Relaxed structures: Fd-3m LiZn(111) on Fm-3m CdF2(110)

5 cells of LiZn(111) on 4 of CdF2(110), with [1-21] along [1-10]; the film is strained by +2.2% and +0.1% in the plane and −0.1% along its normal. The learned potential PET-MAD placed the film on the substrate, for up to three pairs of terminations. DFT then relaxed up to 6 Å on each side of the interface, with the rest of the substrate held and the rest of the film rigid, and the same atoms of each slab alone.

The interface (40 Cd, 80 F, 40 Li and 40 Zn atoms), relaxed in r2SCAN+rVV10:
200
Lattice="-7.6063 0 0 -3.8031 -10.7569 0 0 0 46.08" pbc="T T F"
F -7.603 -9.34 7.049
F -3.8 -9.34 7.049
F -7.609 -6.793 7.043
F -3.805 -6.793 7.043
F -7.603 -3.962 7.049
F -3.8 -3.962 7.049
F -7.609 -1.414 7.043
F -3.805 -1.414 7.043
Cd -9.507 -8.066 7.24
Cd -5.704 -8.066 7.24
Cd -5.704 -2.688 7.24
Cd -1.9 -2.688 7.24
Cd -7.607 -5.379 8.89
Cd -3.804 -5.379 8.89
Cd -3.804 -0.001 8.89
Cd -0.001 -0.001 8.89
F -9.508 -9.439 9.022
F -5.705 -9.439 9.022
F -9.51 -6.698 9.025
F -5.707 -6.698 9.025
F -5.704 -4.06 9.022
F -1.901 -4.06 9.022
F -5.707 -1.32 9.025
F -1.903 -1.32 9.025
F -7.607 -9.415 10.871
F -3.804 -9.415 10.871
Cd -9.509 -8.068 10.906
Cd -5.706 -8.068 10.906
F -7.608 -6.723 10.87
F -3.805 -6.723 10.87
F -7.608 -4.036 10.871
F -3.804 -4.036 10.871
Cd -5.706 -2.69 10.906
Cd -1.903 -2.69 10.906
F -7.608 -1.345 10.87
F -3.805 -1.345 10.87
F -9.508 -9.412 12.772
F -5.705 -9.412 12.772
F -9.508 -6.723 12.772
F -5.705 -6.723 12.772
Cd -7.606 -5.379 12.772
Cd -3.803 -5.379 12.772
F -5.705 -4.034 12.772
F -1.902 -4.034 12.772
F -5.705 -1.345 12.772
F -1.902 -1.345 12.772
Cd -3.803 0 12.772
Cd 0 0 12.772
F -7.606 -9.412 14.673
F -3.803 -9.412 14.673
Cd -9.508 -8.068 14.673
Cd -5.705 -8.068 14.673
F -7.606 -6.723 14.673
F -3.803 -6.723 14.673
F -7.606 -4.034 14.673
F -3.803 -4.034 14.673
Cd -5.705 -2.689 14.673
Cd -1.902 -2.689 14.673
F -7.606 -1.345 14.673
F -3.803 -1.345 14.673
F -9.508 -9.412 16.575
F -5.705 -9.412 16.575
F -9.508 -6.723 16.575
F -5.705 -6.723 16.575
Cd -7.606 -5.379 16.575
Cd -3.803 -5.379 16.575
F -5.705 -4.034 16.575
F -1.902 -4.034 16.575
F -5.705 -1.345 16.575
F -1.902 -1.345 16.575
Cd -3.803 0 16.575
Cd 0 0 16.575
F -7.606 -9.412 18.476
F -3.803 -9.412 18.476
Cd -9.508 -8.068 18.476
Cd -5.705 -8.068 18.476
F -7.606 -6.723 18.476
F -3.803 -6.723 18.476
F -7.606 -4.034 18.476
F -3.803 -4.034 18.476
Cd -5.705 -2.689 18.476
Cd -1.902 -2.689 18.476
F -7.606 -1.345 18.476
F -3.803 -1.345 18.476
Cd -3.863 -5.4 20.337
Cd -7.566 -10.745 20.361
F -5.547 -9.481 20.375
F -9.579 -9.395 20.37
F -5.838 -6.786 20.418
Cd -7.589 -5.346 20.354
F -1.912 -4.075 20.353
F -5.766 -3.997 20.384
F -1.957 -1.352 20.351
F -5.566 -1.33 20.435
Cd -7.533 -0.062 20.393
F -9.393 -6.719 20.544
F -7.591 -9.437 22.12
F -3.911 -4.005 22.149
F -7.615 -1.494 22.127
Cd -5.566 -8.291 22.236
F -3.976 -6.717 22.211
Cd -1.853 -2.711 22.164
Cd -9.345 -8.127 22.303
Cd -5.647 -2.559 22.338
F -7.644 -4.225 22.373
F -3.538 -9.419 22.672
F -3.567 -1.37 22.675
F -7.278 -7.018 23.029
F -9.803 -6.795 24.039
Cd -3.849 -5.299 23.995
F -2.238 -3.751 24.097
F -5.801 -0.992 24.106
F -5.813 -9.49 24.165
Cd -7.958 -5.237 24.358
F -5.63 -3.841 24.404
Li -6.775 -8.004 24.702
Cd -3.626 -0.508 24.825
Cd -3.646 -10.049 24.901
F -8.408 -8.882 24.962
F -5.297 -6.751 24.976
F -0.682 -1.704 25.024
Li -6.537 -2.302 25.107
Li -9.481 -7.545 25.637
Li -1.852 -2.97 25.65
Li -5.81 -5.16 25.873
Zn -4.52 -7.444 26.946
Zn -8.254 -5.276 26.945
Zn -8.237 -9.548 26.996
Zn -4.433 -3.121 27.065
Zn -0.641 -0.996 27.056
Zn -10.81 -9.534 27.549
Zn -3.165 -5.266 27.474
Zn -3.202 -0.985 27.521
Zn -7.033 -7.345 27.827
Zn -6.995 -3.185 27.818
Li -5.754 -9.581 28.356
Li -5.741 -0.939 28.362
Li -9.586 -7.372 28.47
Li -1.958 -3.115 28.501
Li -5.639 -5.255 28.563
Li -8.259 -5.252 29.449
Li -8.288 -9.546 29.452
Li -4.492 -7.455 29.455
Li -4.497 -3.045 29.544
Li -0.662 -0.951 29.487
Zn -3.198 -5.244 30.246
Zn -10.809 -9.561 30.252
Zn -3.199 -0.935 30.255
Zn -7.015 -7.402 30.385
Zn -7.009 -3.097 30.372
Zn -5.713 -9.527 31.158
Zn -9.516 -7.375 31.158
Zn -5.713 -5.224 31.158
Zn -1.91 -3.073 31.158
Zn -5.713 -0.921 31.158
Li -8.249 -9.527 32.034
Li -4.445 -7.375 32.034
Li -8.249 -5.224 32.034
Li -4.445 -3.073 32.034
Li -0.642 -0.921 32.034
Li -10.784 -9.527 32.91
Li -6.981 -7.375 32.91
Li -3.178 -5.224 32.91
Li -6.981 -3.073 32.91
Li -3.178 -0.921 32.91
Zn -5.713 -9.527 33.787
Zn -9.516 -7.375 33.787
Zn -5.713 -5.224 33.787
Zn -1.91 -3.073 33.787
Zn -5.713 -0.921 33.787
Zn -8.237 -9.526 34.69
Zn -4.433 -7.375 34.69
Zn -8.237 -5.223 34.69
Zn -4.433 -3.072 34.69
Zn -0.63 -0.921 34.69
Li -10.757 -9.528 35.39
Li -6.953 -7.376 35.39
Li -3.15 -5.225 35.39
Li -6.953 -3.073 35.39
Li -3.15 -0.922 35.39
Li -5.669 -9.528 36.406
Li -9.472 -7.377 36.406
Li -5.669 -5.225 36.406
Li -1.866 -3.074 36.406
Li -5.669 -0.923 36.406
Zn -8.2 -9.53 37.414
Zn -4.396 -7.379 37.414
Zn -8.2 -5.227 37.414
Zn -4.396 -3.076 37.414
Zn -0.593 -0.924 37.414
Zn -10.721 -9.53 37.871
Zn -6.918 -7.379 37.871
Zn -3.115 -5.227 37.871
Zn -6.918 -3.076 37.871
Zn -3.115 -0.924 37.871
Li -5.638 -9.53 39.059
Li -9.441 -7.378 39.059
Li -5.638 -5.227 39.059
Li -1.834 -3.075 39.059
Li -5.638 -0.924 39.059

The strained slab of Fd-3m LiZn(111) alone (40 Li and 40 Zn atoms), relaxed in r2SCAN+rVV10:
80
Lattice="-7.6063 0 0 -3.8031 -10.7569 0 0 0 26.88" pbc="T T F"
Li -5.818 -9.595 6.787
Li -9.621 -7.443 6.787
Li -5.818 -5.292 6.787
Li -2.015 -3.14 6.787
Li -5.818 -0.989 6.787
Zn -8.341 -9.604 7.944
Zn -4.537 -7.453 7.944
Zn -8.341 -5.301 7.944
Zn -4.537 -3.15 7.944
Zn -0.734 -0.999 7.944
Zn -10.87 -9.596 8.449
Zn -7.067 -7.444 8.449
Zn -3.264 -5.293 8.449
Zn -7.067 -3.142 8.449
Zn -3.264 -0.99 8.449
Li -5.779 -9.585 9.483
Li -9.582 -7.434 9.483
Li -5.779 -5.283 9.483
Li -1.976 -3.131 9.483
Li -5.779 -0.98 9.483
Li -8.29 -9.584 10.475
Li -4.486 -7.433 10.475
Li -8.29 -5.282 10.475
Li -4.486 -3.13 10.474
Li -0.683 -0.979 10.475
Zn -10.812 -9.585 11.22
Zn -7.009 -7.434 11.22
Zn -3.206 -5.282 11.22
Zn -7.009 -3.131 11.22
Zn -3.206 -0.979 11.22
Zn -5.721 -9.57 12.126
Zn -9.524 -7.419 12.126
Zn -5.721 -5.268 12.126
Zn -1.918 -3.116 12.126
Zn -5.721 -0.965 12.126
Li -8.256 -9.57 13.002
Li -4.453 -7.419 13.002
Li -8.256 -5.268 13.002
Li -4.453 -3.116 13.002
Li -0.65 -0.965 13.002
Li -10.791 -9.57 13.878
Li -6.988 -7.419 13.878
Li -3.185 -5.268 13.878
Li -6.988 -3.116 13.878
Li -3.185 -0.965 13.878
Zn -5.721 -9.57 14.754
Zn -9.524 -7.419 14.754
Zn -5.721 -5.268 14.754
Zn -1.918 -3.116 14.754
Zn -5.721 -0.965 14.754
Zn -8.244 -9.57 15.658
Zn -4.441 -7.418 15.658
Zn -8.244 -5.267 15.658
Zn -4.441 -3.116 15.658
Zn -0.638 -0.964 15.658
Li -10.764 -9.571 16.357
Li -6.961 -7.42 16.357
Li -3.158 -5.268 16.357
Li -6.961 -3.117 16.357
Li -3.158 -0.966 16.357
Li -5.676 -9.572 17.373
Li -9.48 -7.42 17.373
Li -5.676 -5.269 17.373
Li -1.873 -3.118 17.373
Li -5.676 -0.966 17.373
Zn -8.207 -9.574 18.381
Zn -4.404 -7.422 18.381
Zn -8.207 -5.271 18.381
Zn -4.404 -3.119 18.381
Zn -0.601 -0.968 18.381
Zn -10.729 -9.574 18.839
Zn -6.926 -7.422 18.839
Zn -3.122 -5.271 18.839
Zn -6.926 -3.119 18.839
Zn -3.122 -0.968 18.839
Li -5.645 -9.573 20.026
Li -9.448 -7.422 20.026
Li -5.645 -5.27 20.026
Li -1.842 -3.119 20.026
Li -5.645 -0.968 20.026
